Relaxed structures from a DFT study of Ti on Co's site at the basal ⟨a⟩ edge dislocation in Co (P63/mmc)

They can include metastable forms and reference structures, such as a clean host or a free molecule. Learned potentials proposed many of the starting structures, and made any amorphous part.

The defect in the dipole's cell (Co743Ti, net moment 1230.5 μB), relaxed in RPBE with the first 506 atoms held:
744
Lattice="39.1538 0 0 0.0682 24.4975 2.1788 0 0 8.7151" pbc="T T T"
Co 9.427 5.296 0.511
Co 12.111 5.293 0.528
Co 4.012 5.225 0.642
Co 6.728 5.303 0.561
Co 14.832 5.261 0.603
Co 38.115 0.956 0.746
Co 1.569 1.085 0.725
Co 17.309 1.12 0.718
Co 4.181 1.202 0.7
Co 14.694 1.227 0.691
Co 6.795 1.272 0.68
Co 9.428 1.291 0.673
Co 12.07 1.279 0.676
Co 25.227 4.828 0.71
Co 27.77 4.785 0.712
Co 30.311 4.782 0.713
Co 32.853 4.818 0.712
Co 22.678 4.904 0.705
Co 35.397 4.888 0.71
Co 20.113 5.01 0.694
Co 37.952 4.985 0.704
Co 1.378 5.101 0.686
Co 17.511 5.135 0.667
Co 35.516 0.841 0.763
Co 5.88 9.446 0.857
Co 10.704 9.447 0.927
Co 8.297 9.457 0.914
Co 13.114 9.45 0.887
Co 8.098 3.301 1.234
Co 10.758 3.294 1.22
Co 2.815 3.167 1.345
Co 16.056 3.208 1.316
Co 5.452 3.277 1.287
Co 13.414 3.287 1.257
Co 34.178 2.823 1.438
Co 36.756 2.914 1.421
Co 0.197 3.033 1.391
Co 18.688 3.068 1.37
Co 26.546 6.84 1.409
Co 29.05 6.818 1.407
Co 31.555 6.834 1.409
Co 24.046 6.899 1.417
Co 34.058 6.886 1.416
Co 21.556 6.989 1.432
Co 36.555 6.968 1.428
Co 39.034 7.077 1.449
Co 33.972 10.98 1.388
Co 36.426 11.074 1.426
Co 36.335 15.195 1.408
Co 19.091 7.109 1.463
Co 2.326 7.209 1.496
Co 16.668 7.256 1.538
Co 19.27 11.233 1.478
Co 38.873 11.199 1.466
Co 2.159 11.333 1.507
Co 16.831 11.371 1.524
Co 38.774 15.333 1.453
Co 2.073 15.455 1.482
Co 4.541 15.55 1.504
Co 16.923 15.485 1.489
Co 7.018 15.61 1.521
Co 9.498 15.634 1.53
Co 11.977 15.621 1.527
Co 14.454 15.571 1.511
Co 4.726 7.351 1.606
Co 4.603 11.448 1.552
Co 7.053 11.51 1.598
Co 9.497 11.519 1.625
Co 11.937 11.513 1.614
Co 14.385 11.471 1.573
Co 7.105 7.394 1.748
Co 14.284 7.38 1.679
Co 9.499 7.357 1.81
Co 11.901 7.366 1.789
Co 8.084 5.301 2.708
Co 10.768 5.293 2.689
Co 13.466 5.29 2.739
Co 2.685 5.163 2.847
Co 16.184 5.202 2.819
Co 5.364 5.279 2.782
Co 24.104 8.946 2.848
Co 26.58 8.887 2.831
Co 29.059 8.865 2.824
Co 31.539 8.88 2.83
Co 34.017 8.931 2.846
Co 36.408 13.135 2.837
Co 36.248 17.255 2.838
Co 36.815 0.895 2.934
Co 0.264 1.021 2.915
Co 2.875 1.147 2.892
Co 5.487 1.244 2.867
Co 16.001 1.18 2.883
Co 8.109 1.286 2.854
Co 10.75 1.288 2.852
Co 13.384 1.26 2.861
Co 26.499 4.802 2.89
Co 29.041 4.779 2.891
Co 31.582 4.795 2.891
Co 34.124 4.849 2.89
Co 23.953 4.862 2.887
Co 36.673 4.933 2.886
Co 0.084 5.042 2.875
Co 21.398 4.954 2.88
Co 18.818 5.07 2.862
Co 21.639 9.041 2.872
Co 36.488 9.019 2.867
Co 38.945 9.135 2.894
Co 19.189 9.169 2.905
Co 2.234 9.27 2.934
Co 38.848 13.268 2.879
Co 2.138 13.397 2.919
Co 16.854 13.429 2.932
Co 38.682 17.392 2.898
Co 2 17.507 2.923
Co 4.494 17.596 2.936
Co 14.507 17.618 2.94
Co 6.996 17.656 2.944
Co 9.501 17.681 2.947
Co 12.005 17.668 2.946
Co 1.774 21.559 2.94
Co 4.356 21.657 2.92
Co 6.929 21.723 2.91
Co 12.077 21.736 2.91
Co 14.652 21.68 2.919
Co 9.502 21.751 2.907
Co 16.754 9.315 2.956
Co 4.665 9.403 2.997
Co 14.325 9.43 3.032
Co 4.591 13.5 2.958
Co 14.402 13.522 2.971
Co 7.047 13.562 2.987
Co 9.499 13.581 2.998
Co 11.949 13.57 2.994
Co 38.328 21.434 2.974
Co 9.501 9.449 3.107
Co 7.091 9.462 3.068
Co 11.908 9.45 3.091
Co 6.774 3.299 3.437
Co 9.428 3.297 3.399
Co 12.088 3.293 3.412
Co 1.503 3.099 3.549
Co 17.375 3.14 3.523
Co 4.133 3.23 3.496
Co 14.736 3.26 3.465
Co 32.892 2.789 3.622
Co 35.466 2.864 3.609
Co 19.995 3.001 3.57
Co 38.051 2.971 3.586
Co 27.798 6.824 3.586
Co 30.302 6.821 3.586
Co 22.799 6.94 3.602
Co 25.295 6.865 3.591
Co 32.807 6.855 3.591
Co 35.308 6.923 3.6
Co 20.319 7.046 3.622
Co 37.798 7.02 3.615
Co 1.109 7.141 3.646
Co 32.744 10.949 3.552
Co 35.2 11.022 3.585
Co 37.65 11.134 3.625
Co 37.553 15.265 3.612
Co 0.845 15.397 3.647
Co 3.142 19.59 3.646
Co 15.861 19.616 3.647
Co 5.689 19.667 3.643
Co 8.231 19.712 3.642
Co 10.772 19.718 3.642
Co 13.314 19.685 3.644
Co 36.955 23.383 3.635
Co 0.411 23.512 3.613
Co 3.012 23.633 3.595
Co 5.606 23.722 3.579
Co 13.402 23.739 3.573
Co 15.998 23.662 3.589
Co 8.2 23.768 3.565
Co 10.802 23.773 3.561
Co 17.873 7.18 3.671
Co 3.531 7.281 3.721
Co 0.939 11.266 3.665
Co 18.051 11.304 3.68
Co 3.38 11.396 3.708
Co 15.61 11.429 3.727
Co 3.305 15.506 3.672
Co 15.69 15.533 3.68
Co 5.779 15.585 3.692
Co 8.258 15.627 3.706
Co 10.738 15.632 3.709
Co 13.216 15.601 3.699
Co 37.147 19.369 3.677
Co 0.583 19.487 3.654
Co 15.473 7.331 3.782
Co 5.828 11.487 3.755
Co 8.277 11.519 3.794
Co 10.717 11.517 3.803
Co 13.16 11.499 3.775
Co 5.916 7.396 3.861
Co 13.095 7.382 3.925
Co 8.299 7.373 3.97
Co 10.701 7.354 3.988
Co 6.728 5.302 4.919
Co 9.427 5.296 4.868
Co 12.111 5.294 4.886
Co 14.694 1.227 5.049
Co 6.795 1.272 5.037
Co 9.428 1.291 5.031
Co 12.07 1.279 5.034
Co 1.378 5.101 5.043
Co 17.511 5.135 5.024
Co 4.011 5.226 4.999
Co 14.831 5.261 4.96
Co 25.342 8.911 5.017
Co 27.82 8.871 5.004
Co 30.299 8.868 5.004
Co 32.779 8.901 5.016
Co 22.87 8.989 5.038
Co 35.254 8.971 5.035
Co 35.186 13.076 4.993
Co 37.628 13.2 5.037
Co 35.516 0.841 5.121
Co 38.115 0.956 5.104
Co 1.569 1.085 5.083
Co 17.309 1.12 5.075
Co 4.181 1.202 5.058
Co 25.227 4.828 5.067
Co 27.77 4.785 5.07
Co 30.311 4.782 5.07
Co 32.853 4.818 5.07
Co 22.678 4.904 5.063
Co 35.397 4.888 5.068
Co 20.113 5.01 5.052
Co 37.952 4.985 5.061
Co 20.412 9.102 5.065
Co 37.719 9.074 5.058
Co 1.014 9.201 5.09
Co 17.97 9.241 5.106
Co 3.45 9.34 5.14
Co 0.915 13.334 5.078
Co 18.077 13.368 5.088
Co 3.363 13.453 5.117
Co 15.628 13.481 5.131
Co 37.459 17.326 5.054
Co 0.76 17.452 5.092
Co 3.245 17.555 5.109
Co 5.744 17.63 5.119
Co 13.257 17.647 5.123
Co 15.755 17.58 5.113
Co 8.248 17.673 5.125
Co 10.753 17.679 5.126
Co 0.477 21.499 5.134
Co 3.067 21.612 5.108
Co 15.941 21.639 5.106
Co 5.642 21.695 5.093
Co 8.215 21.742 5.087
Co 10.789 21.749 5.087
Co 13.364 21.713 5.092
Co 5.88 9.446 5.214
Co 15.539 9.382 5.171
Co 13.114 9.45 5.245
Co 5.819 13.536 5.153
Co 8.274 13.576 5.174
Co 10.724 13.579 5.176
Co 13.175 13.552 5.164
Co 37.018 21.367 5.176
Co 10.704 9.447 5.285
Co 8.297 9.457 5.272
Co 5.452 3.278 5.645
Co 8.099 3.301 5.591
Co 10.759 3.294 5.577
Co 13.414 3.287 5.615
Co 0.197 3.033 5.748
Co 18.688 3.068 5.727
Co 2.815 3.167 5.703
Co 16.056 3.208 5.674
Co 33.972 10.98 5.746
Co 6.902 23.75 5.75
Co 9.5 23.775 5.739
Co 12.103 23.761 5.744
Co 34.178 2.823 5.795
Co 36.756 2.914 5.778
Co 26.546 6.84 5.767
Co 29.05 6.818 5.765
Co 31.555 6.834 5.767
Co 24.046 6.899 5.774
Co 34.058 6.886 5.774
Co 21.556 6.989 5.789
Co 36.555 6.968 5.786
Co 19.091 7.109 5.82
Co 39.034 7.077 5.806
Co 36.426 11.074 5.784
Co 19.27 11.233 5.835
Co 38.873 11.199 5.823
Co 36.335 15.195 5.766
Co 38.774 15.333 5.81
Co 2.073 15.455 5.839
Co 16.923 15.485 5.847
Co 38.447 19.429 5.842
Co 1.865 19.542 5.828
Co 4.416 19.633 5.823
Co 6.96 19.694 5.821
Co 9.501 19.72 5.82
Co 12.043 19.706 5.822
Co 14.587 19.655 5.824
Co 35.649 23.324 5.827
Co 38.261 23.447 5.803
Co 1.712 23.575 5.783
Co 17.298 23.608 5.777
Co 4.309 23.683 5.766
Co 14.7 23.706 5.76
Co 2.326 7.209 5.854
Co 16.668 7.256 5.895
Co 2.159 11.333 5.865
Co 4.603 11.448 5.91
Co 16.831 11.371 5.882
Co 14.385 11.471 5.93
Co 4.541 15.55 5.861
Co 7.018 15.61 5.879
Co 9.498 15.634 5.888
Co 11.977 15.621 5.884
Co 14.454 15.571 5.869
Co 4.726 7.352 5.964
Co 14.284 7.38 6.036
Co 7.053 11.51 5.956
Co 9.497 11.519 5.982
Co 11.937 11.513 5.972
Co 7.105 7.393 6.106
Co 11.901 7.366 6.147
Co 9.498 7.357 6.167
Co 10.768 5.293 7.047
Co 5.364 5.28 7.14
Co 8.084 5.301 7.065
Co 13.467 5.29 7.097
Co 2.875 1.147 7.249
Co 5.487 1.244 7.225
Co 16.001 1.18 7.24
Co 8.109 1.286 7.211
Co 10.75 1.288 7.21
Co 13.385 1.26 7.218
Co 26.499 4.802 7.247
Co 29.041 4.779 7.249
Co 31.582 4.795 7.249
Co 34.124 4.849 7.248
Co 23.953 4.862 7.244
Co 36.673 4.933 7.244
Co 0.084 5.042 7.233
Co 21.398 4.954 7.237
Co 18.818 5.07 7.22
Co 2.685 5.163 7.205
Co 16.184 5.202 7.176
Co 24.104 8.946 7.205
Co 26.58 8.887 7.188
Co 29.059 8.865 7.181
Co 31.539 8.88 7.188
Co 34.017 8.931 7.204
Co 21.639 9.041 7.229
Co 36.488 9.019 7.225
Co 36.408 13.135 7.194
Co 38.848 13.268 7.237
Co 36.248 17.255 7.195
Co 36.815 0.895 7.292
Co 0.264 1.021 7.273
Co 38.945 9.135 7.252
Co 19.189 9.169 7.262
Co 2.234 9.27 7.291
Co 16.754 9.314 7.314
Co 2.138 13.397 7.276
Co 16.854 13.429 7.289
Co 4.591 13.5 7.315
Co 14.402 13.522 7.328
Co 7.047 13.562 7.345
Co 38.682 17.392 7.256
Co 2 17.507 7.28
Co 4.494 17.596 7.293
Co 14.507 17.618 7.297
Co 6.996 17.656 7.302
Co 9.501 17.681 7.305
Co 12.005 17.668 7.304
Co 38.328 21.434 7.332
Co 1.774 21.558 7.298
Co 4.356 21.658 7.278
Co 6.929 21.723 7.268
Co 12.077 21.736 7.267
Co 14.652 21.68 7.276
Co 9.502 21.751 7.265
Co 4.665 9.403 7.354
Co 14.325 9.43 7.389
Co 7.091 9.461 7.426
Co 11.908 9.45 7.449
Co 9.499 13.581 7.356
Co 11.949 13.57 7.351
Co 9.501 9.449 7.464
Co 6.773 3.299 7.794
Co 9.428 3.296 7.756
Co 12.088 3.293 7.769
Co 14.736 3.26 7.823
Co 19.995 3.001 7.927
Co 38.051 2.971 7.944
Co 1.503 3.099 7.906
Co 17.375 3.14 7.881
Co 4.133 3.23 7.853
Co 27.798 6.824 7.944
Co 30.302 6.821 7.944
Co 25.295 6.865 7.948
Co 32.807 6.855 7.948
Co 32.744 10.949 7.909
Co 35.2 11.022 7.943
Co 5.605 23.722 7.937
Co 13.402 23.739 7.93
Co 15.998 23.662 7.947
Co 8.2 23.768 7.922
Co 10.802 23.773 7.919
Co 32.892 2.789 7.979
Co 35.466 2.864 7.967
Co 22.799 6.94 7.959
Co 35.308 6.923 7.958
Co 20.319 7.046 7.98
Co 37.798 7.02 7.973
Co 1.109 7.141 8.003
Co 17.873 7.18 8.028
Co 37.65 11.134 7.982
Co 0.939 11.266 8.022
Co 18.051 11.304 8.037
Co 37.553 15.265 7.969
Co 0.845 15.397 8.005
Co 3.305 15.506 8.03
Co 15.69 15.532 8.037
Co 5.779 15.585 8.049
Co 37.147 19.368 8.035
Co 0.583 19.487 8.012
Co 3.142 19.59 8.003
Co 15.861 19.616 8.005
Co 5.689 19.667 8
Co 8.231 19.712 7.999
Co 10.772 19.718 8
Co 13.314 19.685 8.001
Co 36.955 23.383 7.993
Co 0.411 23.512 7.971
Co 3.012 23.633 7.953
Co 3.531 7.281 8.078
Co 15.473 7.33 8.139
Co 3.38 11.396 8.066
Co 15.61 11.429 8.085
Co 5.828 11.487 8.112
Co 13.16 11.5 8.132
Co 8.258 15.627 8.063
Co 10.738 15.632 8.067
Co 13.216 15.601 8.056
Co 5.916 7.397 8.218
Co 8.276 11.519 8.152
Co 10.717 11.517 8.16
Co 8.298 7.372 8.327
Co 10.701 7.354 8.346
Co 13.095 7.382 8.282
Co 35.186 13.076 9.35
Co 25.342 8.911 9.374
Co 27.82 8.871 9.362
Co 30.299 8.868 9.361
Co 32.779 8.901 9.373
Co 22.87 8.989 9.395
Co 35.254 8.971 9.392
Co 20.412 9.102 9.423
Co 37.719 9.074 9.416
Co 1.014 9.201 9.448
Co 37.628 13.2 9.395
Co 0.915 13.334 9.435
Co 18.077 13.368 9.446
Co 37.459 17.326 9.411
Co 0.76 17.452 9.449
Co 5.642 21.695 9.45
Co 8.215 21.742 9.444
Co 10.789 21.749 9.444
Co 13.364 21.713 9.449
Co 17.97 9.241 9.464
Co 3.45 9.34 9.498
Co 15.539 9.382 9.529
Co 3.363 13.453 9.475
Co 5.819 13.536 9.511
Co 15.628 13.481 9.489
Co 8.274 13.576 9.531
Co 10.724 13.579 9.534
Co 13.175 13.551 9.521
Co 3.245 17.555 9.466
Co 5.744 17.63 9.477
Co 13.257 17.647 9.48
Co 15.755 17.58 9.471
Co 8.248 17.673 9.482
Co 10.753 17.679 9.484
Co 37.018 21.367 9.533
Co 0.477 21.499 9.492
Co 3.066 21.612 9.465
Co 15.941 21.639 9.463
Co 1.712 23.575 10.14
Co 17.298 23.608 10.134
Co 4.309 23.683 10.124
Co 6.902 23.75 10.108
Co 14.7 23.706 10.117
Co 9.5 23.776 10.097
Co 12.103 23.761 10.102
Co 38.447 19.429 10.2
Co 1.865 19.542 10.185
Co 4.416 19.632 10.18
Co 6.96 19.694 10.178
Co 9.501 19.72 10.178
Co 12.043 19.706 10.179
Co 14.587 19.655 10.181
Co 35.649 23.324 10.184
Co 38.261 23.447 10.16
Co 19.921 0.991 0.74
Co 27.723 0.725 0.79
Co 30.331 0.732 0.791
Co 25.125 0.77 0.775
Co 32.926 0.765 0.778
Co 22.525 0.869 0.758
Co 24.248 15.095 1.349
Co 33.906 15.072 1.342
Co 29.03 2.747 1.446
Co 23.882 2.837 1.431
Co 26.456 2.771 1.443
Co 31.606 2.767 1.446
Co 21.294 2.941 1.408
Co 26.615 10.933 1.365
Co 29.066 10.915 1.358
Co 31.517 10.928 1.364
Co 24.161 10.993 1.394
Co 21.711 11.099 1.435
Co 21.817 15.224 1.418
Co 19.378 15.365 1.46
Co 26.692 17.055 2.576
Co 31.475 17.107 2.59
Co 29.074 17.16 2.557
Co 29.072 12.975 2.731
Co 31.513 12.981 2.749
Co 33.854 17.122 2.716
Co 24.321 17.155 2.734
Co 24.177 13.044 2.796
Co 26.63 12.978 2.753
Co 33.963 13.029 2.791
Co 21.737 13.164 2.844
Co 21.916 17.285 2.848
Co 23.828 0.817 2.949
Co 34.22 0.797 2.95
Co 21.228 0.923 2.929
Co 18.616 1.056 2.908
Co 19.298 13.301 2.888
Co 19.476 17.422 2.902
Co 17.001 17.533 2.926
Co 17.23 21.589 2.935
Co 26.423 0.742 2.962
Co 29.026 0.728 2.975
Co 31.626 0.74 2.966
Co 22.436 21.337 3.008
Co 25.042 21.268 3.049
Co 35.706 21.301 3.021
Co 19.823 21.469 2.964
Co 27.801 21.239 3.111
Co 30.43 21.207 3.12
Co 33.07 21.209 3.078
Co 27.875 15.036 3.441
Co 30.279 15.044 3.437
Co 27.841 10.919 3.538
Co 30.291 10.918 3.537
Co 25.46 15.037 3.485
Co 32.692 15.04 3.485
Co 25.17 2.8 3.618
Co 27.742 2.755 3.625
Co 30.319 2.753 3.625
Co 22.59 2.886 3.599
Co 22.934 11.041 3.592
Co 25.387 10.958 3.556
Co 20.49 11.165 3.635
Co 35.12 15.127 3.556
Co 23.035 15.156 3.564
Co 20.601 15.297 3.619
Co 21.205 23.418 3.626
Co 18.597 23.548 3.606
Co 18.153 15.428 3.654
Co 34.503 19.245 3.729
Co 23.585 19.268 3.712
Co 20.988 19.399 3.67
Co 18.411 19.517 3.653
Co 26.446 23.205 3.676
Co 29.102 23.222 3.686
Co 31.733 23.225 3.677
Co 23.814 23.307 3.659
Co 34.346 23.277 3.66
Ti 26.37 19.22 3.78
Co 31.786 19.193 3.81
Co 29.163 19.205 3.851
Co 27.889 17.11 4.749
Co 30.286 17.13 4.741
Co 25.484 17.047 4.85
Co 32.67 17.095 4.824
Co 27.851 12.973 4.917
Co 30.292 12.975 4.914
Co 32.738 12.997 4.948
Co 25.405 13.002 4.953
Co 22.955 13.095 4.997
Co 20.517 13.232 5.045
Co 23.115 17.217 4.979
Co 35.048 17.183 4.964
Co 30.328 0.727 5.149
Co 25.128 0.772 5.135
Co 32.925 0.763 5.136
Co 22.528 0.863 5.115
Co 19.922 0.989 5.097
Co 20.699 17.356 5.06
Co 18.241 17.481 5.095
Co 18.526 21.531 5.126
Co 27.722 0.727 5.151
Co 23.797 21.245 5.217
Co 34.387 21.243 5.227
Co 21.136 21.399 5.164
Co 26.425 21.223 5.314
Co 29.07 21.195 5.307
Co 31.745 21.197 5.282
Co 26.672 15.031 5.641
Co 29.079 15.042 5.61
Co 31.485 15.034 5.637
Co 26.615 10.933 5.723
Co 29.067 10.914 5.715
Co 31.517 10.928 5.721
Co 24.241 15.074 5.709
Co 33.906 15.071 5.7
Co 29.031 2.747 5.804
Co 23.881 2.837 5.788
Co 26.456 2.773 5.801
Co 31.605 2.767 5.803
Co 21.295 2.94 5.765
Co 24.16 10.993 5.752
Co 21.711 11.099 5.793
Co 21.817 15.226 5.774
Co 19.378 15.365 5.817
Co 19.699 19.46 5.838
Co 17.134 19.569 5.828
Co 33.039 23.241 5.849
Co 22.519 23.344 5.816
Co 25.129 23.255 5.847
Co 19.902 23.481 5.794
Co 22.302 19.335 5.869
Co 35.835 19.305 5.877
Co 27.773 23.218 5.859
Co 30.412 23.206 5.858
Co 24.985 19.187 5.987
Co 30.443 19.195 6.021
Co 33.141 19.203 5.95
Co 27.792 19.192 6.06
Co 26.682 17.128 6.94
Co 29.087 17.132 6.907
Co 31.481 17.111 6.949
Co 26.629 12.981 7.111
Co 29.071 12.975 7.089
Co 31.513 12.981 7.107
Co 33.963 13.029 7.149
Co 24.299 17.113 7.092
Co 33.858 17.12 7.074
Co 24.179 13.042 7.156
Co 21.736 13.161 7.2
Co 19.298 13.301 7.245
Co 21.91 17.286 7.208
Co 26.425 0.746 7.322
Co 29.027 0.723 7.331
Co 31.629 0.741 7.321
Co 23.826 0.814 7.304
Co 34.221 0.797 7.307
Co 21.224 0.925 7.285
Co 18.615 1.057 7.265
Co 19.474 17.422 7.26
Co 17 17.534 7.284
Co 19.824 21.469 7.32
Co 17.23 21.589 7.292
Co 33.07 21.209 7.434
Co 22.447 21.331 7.363
Co 35.706 21.301 7.379
Co 25.095 21.208 7.451
Co 27.754 21.202 7.503
Co 30.421 21.202 7.476
Co 25.461 15.048 7.846
Co 27.874 15.04 7.793
Co 30.28 15.041 7.797
Co 32.693 15.04 7.843
Co 27.841 10.919 7.896
Co 30.291 10.919 7.895
Co 25.388 10.957 7.914
Co 23.029 15.145 7.927
Co 35.121 15.127 7.914
Co 25.169 2.8 7.975
Co 27.744 2.755 7.982
Co 30.319 2.753 7.982
Co 22.589 2.886 7.957
Co 22.934 11.042 7.951
Co 20.489 11.164 7.993
Co 20.598 15.296 7.977
Co 18.153 15.427 8.012
Co 20.989 19.4 8.027
Co 18.412 19.518 8.01
Co 26.446 23.216 8.031
Co 29.093 23.211 8.037
Co 31.73 23.221 8.033
Co 23.823 23.296 8.008
Co 34.345 23.276 8.017
Co 21.208 23.415 7.982
Co 18.598 23.547 7.963
Co 34.5 19.245 8.087
Co 23.614 19.262 8.066
Co 26.394 19.205 8.168
Co 29.112 19.199 8.199
Co 31.787 19.195 8.169
Co 27.879 17.125 9.086
Co 30.281 17.131 9.099
Co 25.501 17.108 9.183
Co 32.668 17.098 9.181
Co 25.401 13.005 9.31
Co 27.854 12.975 9.273
Co 30.291 12.977 9.273
Co 32.737 12.997 9.305
Co 23.117 17.209 9.337
Co 35.047 17.183 9.322
Co 22.956 13.097 9.359
Co 20.518 13.231 9.402
Co 20.7 17.358 9.418
Co 18.241 17.481 9.453
Co 21.128 21.404 9.518
Co 18.524 21.532 9.483
Co 31.751 21.203 9.637
Co 34.389 21.244 9.584
Co 23.748 21.272 9.569
Co 26.423 21.174 9.69
Co 29.105 21.204 9.663
Co 26.669 15.02 9.985
Co 31.485 15.034 9.993
Co 29.077 15.051 9.971
Co 24.927 19.213 10.236
Co 22.291 19.337 10.222
Co 35.835 19.305 10.234
Co 19.698 19.46 10.196
Co 17.134 19.569 10.185
Co 27.768 23.211 10.207
Co 30.414 23.213 10.217
Co 33.04 23.243 10.207
Co 25.133 23.255 10.191
Co 22.514 23.354 10.176
Co 19.901 23.483 10.151
Co 27.814 19.192 10.33
Co 33.142 19.206 10.308
Co 30.449 19.203 10.369
